Relaxed surfaces of Zr10In3Sb3 (Fmm2)

Miller indices refer to the conventional cell with roughly a = 5.7 Å, b = 15.9 Å, c = 15.9 Å. A slab's termination, or an adsorbate's site, needn't be the most stable one. Unless it was free, the lattice is the bulk crystal's, which may come from another functional.

A (111) slab (9 In, 9 Sb and 30 Zr atoms), relaxed in r2SCAN with the first 18 atoms held:
48
Lattice="8.4417 0 0 -0.9471 8.4077 0 0 0 29.3759" pbc="T T F"
Zr 5.197 7.063 11.768
Zr 2.217 1.368 12.554
Sb 6.151 4.493 12.984
Zr 0.088 6.275 13.28
In 7.927 0.443 13.421
Zr 3.228 4.647 13.434
Zr 5.195 1.704 13.558
Sb 2.759 7.54 13.859
Zr 0.089 3.271 14.285
Zr 5.43 6.877 15.082
In 2.759 2.582 15.515
Zr 1.268 0.007 15.817
In 6.98 1.287 15.948
Zr 2.29 5.484 15.938
Zr 5.429 3.872 16.085
Sb -0.633 5.63 16.39
Zr 4.25 0.343 16.822
Zr 0.323 3.057 17.608
Zr 3.123 8.177 7.838
Sb 7.998 2.831 8.051
In 0.396 7.186 8.13
Zr 5.093 2.742 8.354
Zr 1.931 4.61 8.461
Zr 7.034 0.062 8.63
Sb 4.638 5.835 8.774
Zr 2.037 1.627 9.27
Zr 7.332 5.198 9.88
In 4.659 0.91 10.575
Zr 2.192 6.724 10.73
Zr 4.152 3.787 10.869
In -0.502 7.994 10.86
Zr 7.314 2.211 11.036
Sb 1.222 3.967 11.393
Sb 4.286 6.164 17.984
Zr 6.653 7.94 18.312
In 6.023 2.139 18.506
Zr 1.358 6.35 18.527
Zr 3.344 3.396 18.66
Sb 1.817 0.805 18.794
Zr 6.606 4.947 19.464
Zr 4.414 0.113 20.072
In 0.868 4.281 20.576
Zr 7.863 1.666 20.751
Zr 3.593 5.53 20.959
Zr 0.424 7.409 21.023
In 5.135 2.953 21.249
Sb 5.952 7.317 21.289
Zr 2.396 1.957 21.527

A (111) slab (9 In, 9 Sb and 30 Zr atoms), relaxed in r2SCAN with the first 18 atoms held:
48
Lattice="8.4417 0 0 -0.9471 8.4077 0 0 0 29.3645" pbc="T T F"
Zr 1.983 1.582 11.757
Zr 7.324 5.188 12.554
In 4.653 0.894 12.988
Zr 2.215 6.727 13.289
Zr 4.184 3.795 13.41
In -0.515 8.006 13.42
Zr 7.323 2.184 13.557
Sb 1.261 3.942 13.862
Zr 5.197 7.063 14.294
Zr 2.217 1.368 15.08
Sb 6.151 4.493 15.511
Zr 0.088 6.275 15.807
In 7.927 0.443 15.947
Zr 3.228 4.647 15.96
Zr 5.195 1.704 16.084
Sb 2.759 7.54 16.385
Zr 0.089 3.271 16.811
Zr 5.43 6.877 17.608
Zr 0.676 3.525 7.844
In 5.579 7.609 7.998
In 1.316 6.371 8.101
Zr 6.305 2.118 8.376
Zr 4.063 5.109 8.455
Zr 0.728 0.576 8.635
Sb 3.189 2.269 8.775
Zr 7.037 5.297 9.292
Zr 3.123 8.055 9.889
Sb 8.039 2.814 10.577
Zr 1.988 4.621 10.713
Zr 5.147 3 10.897
In 0.428 7.147 10.857
Zr 7.072 0.043 11.026
Sb 4.634 5.895 11.384
In 2.784 2.545 17.987
Zr 0.346 8.402 18.328
In 6.97 1.301 18.514
Zr 2.283 5.465 18.487
Zr 5.433 3.852 18.659
Sb -0.61 5.627 18.798
Zr 4.27 0.359 19.508
Zr 0.356 3.121 20.095
Sb 4.248 6.175 20.612
Zr 6.706 7.92 20.751
Zr 3.337 3.348 20.907
Zr 1.11 6.295 21.023
In 6.065 2.101 21.249
Sb 1.846 0.789 21.29
Zr 6.76 4.939 21.536

A (100) slab (12 In, 12 Sb and 40 Zr atoms), relaxed in r2SCAN:
64
Lattice="11.2631 0 0 -0.0288 11.2631 0 0 0 26.3102" pbc="T T F"
In 11.216 5.612 7.461
Zr 5.634 5.622 7.648
Sb 1.871 1.862 8.915
In 7.527 3.746 8.885
Sb 3.725 7.514 8.908
Sb 9.356 9.409 8.897
Zr 2.512 4.812 8.996
Zr 8.71 6.493 9.017
Zr 0.798 8.109 9.022
Zr 4.74 2.683 9.115
Zr 10.417 3.128 9.068
Zr 6.465 8.618 9.136
Zr 8.224 0.887 9.172
Zr 3.01 10.367 9.192
In 5.625 0.018 10.049
Zr 11.258 -0.001 10.14
Zr 5.617 5.635 10.302
In -0.015 5.635 10.359
Zr 3.133 0.885 11.706
Zr 6.505 2.48 11.702
Zr 2.474 6.535 11.745
Zr 10.344 8.136 11.749
Zr 4.754 8.773 11.706
Zr 8.094 10.39 11.71
Sb 9.47 1.805 11.805
Zr 0.877 3.138 11.76
Sb 3.765 3.817 11.809
Zr 8.789 4.71 11.773
Sb 7.478 7.438 11.814
In 1.777 9.428 11.777
In 5.637 0.007 13.089
Zr 5.636 5.61 13.141
In -0.009 5.638 13.221
Zr -0.01 11.242 13.169
Sb 1.861 1.807 14.497
In 7.423 3.796 14.534
Sb 3.825 7.437 14.505
Sb 9.382 9.448 14.501
Zr 3.143 10.342 14.538
Zr 8.12 0.903 14.565
Zr 4.727 2.504 14.561
Zr 10.4 3.142 14.604
Zr 2.476 4.759 14.6
Zr 8.75 6.516 14.604
Zr 0.859 8.111 14.608
Zr 6.494 8.769 14.55
Zr 0 0.003 16.008
In 5.631 0.003 15.951
Zr 5.612 5.631 16.17
In 11.242 5.649 16.261
Zr 8.656 4.735 17.118
Zr 2.578 6.519 17.138
Zr 0.848 2.986 17.174
Zr 10.357 8.315 17.196
Zr 4.771 8.759 17.243
Zr 3.092 0.862 17.294
Zr 6.444 2.477 17.288
Zr 8.129 10.444 17.314
Sb 9.371 1.882 17.403
Sb 3.738 3.777 17.413
Sb 7.488 7.494 17.395
In 1.881 9.378 17.425
Zr -0.012 11.254 18.662
In 5.57 11.244 18.85

A (001) slab (6 In, 6 Sb and 20 Zr atoms), relaxed in r2SCAN with the first 11 atoms held:
32
Lattice="5.6551 0 0 2.8275 7.954 0 0 0 29.3563" pbc="T T F"
Zr 5.655 1.582 12.656
Zr 2.828 6.372 12.656
Sb 2.828 0 12.866
Zr 2.828 2.835 13.882
Zr 5.655 5.119 13.882
Zr 1.427 0 15.474
Zr 4.229 0 15.474
Sb 5.655 2.595 15.479
Sb 2.828 5.359 15.479
Zr 2.828 2.834 17.049
Zr 5.655 5.121 17.049
Sb 2.828 2.59 7.542
Sb 5.655 5.364 7.542
Zr 1.458 0 7.702
Zr 4.198 0 7.702
Zr 5.655 2.775 8.917
Zr 2.828 5.179 8.917
In 0 0 10.182
Zr 2.828 1.562 10.365
Zr 5.655 6.392 10.365
In 1.414 3.977 11.409
In 4.241 3.977 11.409
In 2.828 0 18.143
Zr 5.655 1.544 18.335
Zr 2.828 6.41 18.335
In 1.414 3.977 19.363
In 4.241 3.977 19.363
Zr 2.828 1.678 20.69
Zr 5.655 6.277 20.69
Sb 0 0 21.091
Zr 5.655 3.26 21.811
Zr 2.828 4.694 21.811

A (113) slab (9 In, 9 Sb and 30 Zr atoms), relaxed in r2SCAN with the first 20 atoms held:
48
Lattice="8.4417 0 0 -2.8413 11.2904 0 0 0 26.2272" pbc="T T F"
Zr 5.429 10.876 11.132
In 2.759 9.467 11.2
Zr 1.035 4.251 11.312
Sb 3.706 5.64 11.263
Sb 7.098 2.524 11.845
Zr 4.175 2.863 12.178
In -1.462 8.503 12.167
Zr 1.268 7.3 12.622
Zr 6.377 5.595 12.653
Zr 0.323 10.828 12.859
Zr 4.25 8.05 13.371
Zr 6.142 0.287 13.606
Zr 1.036 2.014 13.555
Zr 3.237 4.732 14.043
In -2.409 10.389 14.048
Sb 0.314 5.066 14.381
Zr 6.376 3.357 14.896
In 3.706 1.949 14.964
Sb 1.812 9.412 15.027
Zr -0.859 8.023 15.076
Sb 5.514 2.066 7.638
Zr 2.913 0.659 7.903
In 0.499 4.614 8.249
Sb -2.374 10.184 8.188
Zr 3.125 10.305 8.407
Zr -0.208 1.822 8.926
Zr 3.136 3.487 8.937
Zr 2.216 6.998 9.186
Zr 6.111 4.251 9.667
Zr 0.114 9.599 9.786
Zr 5.15 7.873 9.874
In -0.558 6.613 10.114
Zr 5.097 0.915 10.333
Sb 2.169 1.345 10.715
Sb 5.229 6.274 15.511
Zr 2.289 6.673 15.918
In 7.976 0.993 16.084
Zr 4.443 9.294 16.419
Zr -0.602 10.996 16.371
Zr 1.331 3.343 16.532
Zr 5.217 0.558 17.054
Zr 4.351 4.118 17.309
Zr -0.854 5.792 17.261
Zr 1.471 8.652 17.828
In 6.963 2.976 17.999
Sb -1.502 8.679 18.032
Zr 4.397 6.973 18.339
In 1.879 5.462 18.616
